Relaxed structures from a DFT study of cyclo[CH(O)CH2CHCHCHCH] adsorbed on Mo(110)

They can include metastable forms and reference structures, such as a clean host or a free molecule. Learned potentials proposed many of the starting structures, and made any amorphous part.

A slab (C6H7Mo64O), relaxed in rev-vdW-DF2 with the first 32 atoms held:
78
Lattice="10.9074 0 0 -3.6358 10.2836 0 0 0 25" pbc="T T F"
Mo 0 0 6
Mo 2.727 0 6
Mo 5.454 0 6
Mo 8.181 0 6
Mo -0.909 2.571 6
Mo 1.818 2.571 6
Mo 4.545 2.571 6
Mo 7.272 2.571 6
Mo -1.818 5.142 6
Mo 0.909 5.142 6
Mo 3.636 5.142 6
Mo 6.363 5.142 6
Mo -2.727 7.713 6
Mo 0 7.713 6
Mo 2.727 7.713 6
Mo 5.454 7.713 6
Mo 0.909 1.285 8.226
Mo 3.636 1.285 8.226
Mo 6.363 1.285 8.226
Mo 9.089 1.285 8.226
Mo 0 3.856 8.226
Mo 2.727 3.856 8.226
Mo 5.454 3.856 8.226
Mo 8.181 3.856 8.226
Mo -0.909 6.427 8.226
Mo 1.818 6.427 8.226
Mo 4.545 6.427 8.226
Mo 7.272 6.427 8.226
Mo -1.818 8.998 8.226
Mo 0.909 8.998 8.226
Mo 3.636 8.998 8.226
Mo 6.363 8.998 8.226
Mo 0.003 0.021 10.445
Mo -0.906 2.589 10.441
Mo 2.724 7.702 10.438
Mo 5.438 7.697 10.45
Mo 8.196 -0.001 10.496
Mo 1.82 2.573 10.475
Mo 4.547 2.569 10.453
Mo 7.285 2.56 10.481
Mo 0.901 5.144 10.463
Mo 3.626 5.118 10.452
Mo 6.361 5.138 10.473
Mo 9.082 5.141 10.457
Mo 0.002 7.715 10.451
Mo 8.164 7.719 10.475
Mo -0.898 10.279 10.454
Mo 1.838 10.28 10.479
Mo 0.903 1.316 12.545
Mo 3.678 1.266 12.616
Mo 2.744 3.85 12.59
Mo 5.485 3.843 12.613
Mo -0.019 3.864 12.602
Mo 8.194 3.859 12.613
Mo -0.902 6.428 12.607
Mo 1.795 6.436 12.59
Mo 7.331 6.407 12.636
Mo 4.492 6.45 12.605
Mo -1.777 8.998 12.613
Mo 0.912 8.979 12.594
Mo 9.11 1.278 12.667
Mo 6.267 1.354 12.666
Mo 3.66 8.935 12.658
Mo 6.483 9.014 12.743
O 7.62 0.345 13.996
C 4.874 7.809 14.536
C 6.365 7.767 14.598
H 4.463 6.774 14.744
C 6.223 10.226 14.773
H 6.865 6.816 14.897
C 7.033 9.016 14.886
H 10.39 0.862 15.063
C 4.755 10.204 15.193
H -2.856 9.037 15.285
C 4.282 8.804 15.55
H 3.18 8.777 15.558
H 8.173 0.659 15.982
H 4.634 8.558 16.57

A slab (C6H7Mo64O), relaxed in rev-vdW-DF2 with the first 32 atoms held:
78
Lattice="10.9074 0 0 -3.6358 10.2836 0 0 0 25" pbc="T T F"
Mo 0 0 6
Mo 2.727 0 6
Mo 5.454 0 6
Mo 8.181 0 6
Mo -0.909 2.571 6
Mo 1.818 2.571 6
Mo 4.545 2.571 6
Mo 7.272 2.571 6
Mo -1.818 5.142 6
Mo 0.909 5.142 6
Mo 3.636 5.142 6
Mo 6.363 5.142 6
Mo -2.727 7.713 6
Mo 0 7.713 6
Mo 2.727 7.713 6
Mo 5.454 7.713 6
Mo 0.909 1.285 8.226
Mo 3.636 1.285 8.226
Mo 6.363 1.285 8.226
Mo 9.089 1.285 8.226
Mo 0 3.856 8.226
Mo 2.727 3.856 8.226
Mo 5.454 3.856 8.226
Mo 8.181 3.856 8.226
Mo -0.909 6.427 8.226
Mo 1.818 6.427 8.226
Mo 4.545 6.427 8.226
Mo 7.272 6.427 8.226
Mo -1.818 8.998 8.226
Mo 0.909 8.998 8.226
Mo 3.636 8.998 8.226
Mo 6.363 8.998 8.226
Mo 4.557 2.593 10.428
Mo 7.262 10.271 10.446
Mo 2.721 0.006 10.462
Mo 5.436 0.017 10.478
Mo 8.17 0 10.459
Mo 1.84 2.587 10.475
Mo 7.282 2.569 10.455
Mo 9.993 2.568 10.454
Mo -1.81 5.136 10.455
Mo 0.919 5.134 10.487
Mo 6.371 5.142 10.471
Mo 3.642 5.157 10.459
Mo -2.718 7.702 10.459
Mo -0.001 7.717 10.458
Mo 2.717 7.715 10.471
Mo 5.451 7.71 10.468
Mo 0.812 1.232 12.588
Mo 6.377 1.288 12.591
Mo 9.054 1.296 12.63
Mo 5.473 3.858 12.574
Mo 8.238 3.852 12.605
Mo 4.554 6.429 12.59
Mo 7.285 6.438 12.607
Mo -0.926 6.458 12.606
Mo 1.815 6.463 12.61
Mo -1.776 9.001 12.638
Mo 0.942 8.977 12.598
Mo 3.643 8.995 12.62
Mo 6.321 8.976 12.558
Mo 2.788 3.809 12.665
Mo -0.031 3.91 12.659
Mo 3.623 1.338 12.757
O 1.417 4.17 14.199
C 1.838 0.382 14.545
C 0.6 1.122 14.822
C 3.154 2.5 14.809
H -1.816 9.561 14.768
C 3.126 1.034 14.856
H 10.67 0.479 15.126
H 4.067 2.921 15.242
C 1.889 3.267 15.258
H 3.871 0.489 15.442
C 0.761 2.349 15.697
H -0.175 2.929 15.746
H 2.173 3.94 16.086
H 0.996 2.02 16.73

A slab (C6H7Mo64O), relaxed in rev-vdW-DF2 with the first 32 atoms held:
78
Lattice="10.9074 0 0 -3.6358 10.2836 0 0 0 25" pbc="T T F"
Mo 0 0 6
Mo 2.727 0 6
Mo 5.454 0 6
Mo 8.181 0 6
Mo -0.909 2.571 6
Mo 1.818 2.571 6
Mo 4.545 2.571 6
Mo 7.272 2.571 6
Mo -1.818 5.142 6
Mo 0.909 5.142 6
Mo 3.636 5.142 6
Mo 6.363 5.142 6
Mo -2.727 7.713 6
Mo 0 7.713 6
Mo 2.727 7.713 6
Mo 5.454 7.713 6
Mo 0.909 1.285 8.226
Mo 3.636 1.285 8.226
Mo 6.363 1.285 8.226
Mo 9.089 1.285 8.226
Mo 0 3.856 8.226
Mo 2.727 3.856 8.226
Mo 5.454 3.856 8.226
Mo 8.181 3.856 8.226
Mo -0.909 6.427 8.226
Mo 1.818 6.427 8.226
Mo 4.545 6.427 8.226
Mo 7.272 6.427 8.226
Mo -1.818 8.998 8.226
Mo 0.909 8.998 8.226
Mo 3.636 8.998 8.226
Mo 6.363 8.998 8.226
Mo 4.552 2.564 10.443
Mo 6.364 5.143 10.436
Mo -0.004 0.009 10.465
Mo 2.729 0.003 10.455
Mo 8.186 0.018 10.486
Mo -0.892 2.579 10.453
Mo 1.82 2.571 10.458
Mo 7.277 2.56 10.481
Mo -1.816 5.143 10.462
Mo 0.901 5.13 10.452
Mo 3.64 5.126 10.451
Mo -2.732 7.726 10.452
Mo -0.016 7.716 10.464
Mo 2.71 7.704 10.459
Mo 5.439 7.727 10.477
Mo 1.836 10.265 10.498
Mo 0.879 1.3 12.609
Mo 3.659 1.313 12.596
Mo 9.151 1.285 12.649
Mo 0.007 3.849 12.595
Mo 2.744 3.854 12.59
Mo 5.482 3.851 12.61
Mo 8.192 3.922 12.571
Mo 4.651 6.347 12.601
Mo 1.792 6.396 12.567
Mo 7.296 6.439 12.596
Mo -0.899 6.452 12.606
Mo -1.833 9.016 12.616
Mo 6.346 8.979 12.633
Mo 6.367 1.374 12.669
Mo 0.802 9.097 12.667
Mo 3.511 8.785 12.779
O 7.787 1.161 14.254
C 4.854 9.109 14.604
C 2.774 7.753 14.678
C 4.202 7.798 14.694
C 2.13 9.045 14.695
H 2.228 6.793 14.835
H 1.011 8.977 14.808
H 5.962 9.048 14.794
H 4.806 6.88 14.869
C 7.834 0.07 15.215
H 5.832 0.723 15.648
C 2.76 10.061 15.643
H 8.435 0.45 16.062
H 2.753 9.66 16.674

A slab (C6H7Mo64O), relaxed in rev-vdW-DF2 with the first 32 atoms held:
78
Lattice="10.9074 0 0 -3.6358 10.2836 0 0 0 25" pbc="T T F"
Mo 0 0 6
Mo 2.727 0 6
Mo 5.454 0 6
Mo 8.181 0 6
Mo -0.909 2.571 6
Mo 1.818 2.571 6
Mo 4.545 2.571 6
Mo 7.272 2.571 6
Mo -1.818 5.142 6
Mo 0.909 5.142 6
Mo 3.636 5.142 6
Mo 6.363 5.142 6
Mo -2.727 7.713 6
Mo 0 7.713 6
Mo 2.727 7.713 6
Mo 5.454 7.713 6
Mo 0.909 1.285 8.226
Mo 3.636 1.285 8.226
Mo 6.363 1.285 8.226
Mo 9.089 1.285 8.226
Mo 0 3.856 8.226
Mo 2.727 3.856 8.226
Mo 5.454 3.856 8.226
Mo 8.181 3.856 8.226
Mo -0.909 6.427 8.226
Mo 1.818 6.427 8.226
Mo 4.545 6.427 8.226
Mo 7.272 6.427 8.226
Mo -1.818 8.998 8.226
Mo 0.909 8.998 8.226
Mo 3.636 8.998 8.226
Mo 6.363 8.998 8.226
Mo 5.456 0.018 10.44
Mo 0.893 5.126 10.45
Mo 9.087 5.131 10.438
Mo 2.73 7.734 10.445
Mo 8.183 0.002 10.475
Mo 9.989 2.547 10.452
Mo 1.816 2.567 10.473
Mo 4.537 2.57 10.457
Mo 7.264 2.573 10.463
Mo 3.62 5.148 10.475
Mo 6.365 5.144 10.451
Mo -2.706 7.709 10.479
Mo 0.015 7.711 10.496
Mo 5.465 7.708 10.454
Mo -3.634 10.282 10.453
Mo -0.896 10.273 10.481
Mo 3.63 9.028 12.545
Mo 0.94 1.272 12.613
Mo 3.65 1.288 12.614
Mo 6.344 1.293 12.602
Mo 9.106 1.279 12.59
Mo 2.787 3.836 12.636
Mo -0.052 3.879 12.604
Mo 5.462 3.857 12.608
Mo 8.159 3.865 12.591
Mo 4.587 6.428 12.613
Mo 7.276 6.409 12.594
Mo 6.405 8.979 12.616
Mo -0.883 6.365 12.657
Mo 1.939 6.443 12.746
Mo 0.929 8.994 12.666
Mo -1.913 9.068 12.666
O -0.559 8.056 13.994
C 0.33 5.238 14.537
C 1.821 5.197 14.601
H -0.081 4.204 14.742
C 1.679 7.654 14.775
H 2.323 4.245 14.897
C 2.489 6.445 14.89
H 2.208 8.575 15.063
C 0.21 7.633 15.193
H 3.508 6.468 15.288
C -0.264 6.233 15.549
H -1.366 6.205 15.555
H -0.009 8.373 15.981
H 0.085 5.986 16.57

A slab (C6H7Mo64O), relaxed in rev-vdW-DF2 with the first 32 atoms held:
78
Lattice="10.9074 0 0 -3.6358 10.2836 0 0 0 25" pbc="T T F"
Mo 0 0 6
Mo 2.727 0 6
Mo 5.454 0 6
Mo 8.181 0 6
Mo -0.909 2.571 6
Mo 1.818 2.571 6
Mo 4.545 2.571 6
Mo 7.272 2.571 6
Mo -1.818 5.142 6
Mo 0.909 5.142 6
Mo 3.636 5.142 6
Mo 6.363 5.142 6
Mo -2.727 7.713 6
Mo 0 7.713 6
Mo 2.727 7.713 6
Mo 5.454 7.713 6
Mo 0.909 1.285 8.226
Mo 3.636 1.285 8.226
Mo 6.363 1.285 8.226
Mo 9.089 1.285 8.226
Mo 0 3.856 8.226
Mo 2.727 3.856 8.226
Mo 5.454 3.856 8.226
Mo 8.181 3.856 8.226
Mo -0.909 6.427 8.226
Mo 1.818 6.427 8.226
Mo 4.545 6.427 8.226
Mo 7.272 6.427 8.226
Mo -1.818 8.998 8.226
Mo 0.909 8.998 8.226
Mo 3.636 8.998 8.226
Mo 6.363 8.998 8.226
Mo 0.899 5.125 10.439
Mo -0.011 7.665 10.422
Mo 5.448 7.713 10.448
Mo -3.633 10.279 10.446
Mo 5.478 0.023 10.458
Mo 8.172 0.001 10.474
Mo 1.832 2.571 10.464
Mo 4.553 2.573 10.481
Mo 7.275 2.59 10.458
Mo 9.998 2.565 10.47
Mo 6.354 5.145 10.468
Mo 9.072 5.124 10.454
Mo 3.617 5.159 10.49
Mo 2.716 7.711 10.477
Mo 8.174 7.705 10.462
Mo -0.902 10.281 10.458
Mo 0.824 8.988 12.545
Mo 0.938 1.291 12.609
Mo 9.141 1.323 12.578
Mo 5.48 3.822 12.618
Mo 0.033 3.86 12.599
Mo 2.715 3.892 12.607
Mo 8.166 3.879 12.6
Mo -0.881 6.385 12.592
Mo 7.266 6.437 12.596
Mo 4.549 6.473 12.609
Mo -1.871 9.047 12.612
Mo 6.359 9.019 12.599
Mo 3.608 1.269 12.662
Mo 6.356 1.315 12.663
Mo 3.714 9.014 12.658
Mo 1.858 6.473 12.798
O 3.07 10.177 14.267
C -0.24 8.736 14.464
C 0.305 7.372 14.55
C 0.644 9.904 14.566
H -0.446 6.58 14.804
H -1.321 8.861 14.75
H 3.739 0.557 14.854
C 1.678 7.176 14.961
C 2.03 9.76 15.195
H 1.895 6.194 15.409
C 2.317 8.338 15.716
H 3.41 8.211 15.776
H 5.751 0.179 16.044
H 1.937 8.303 16.756
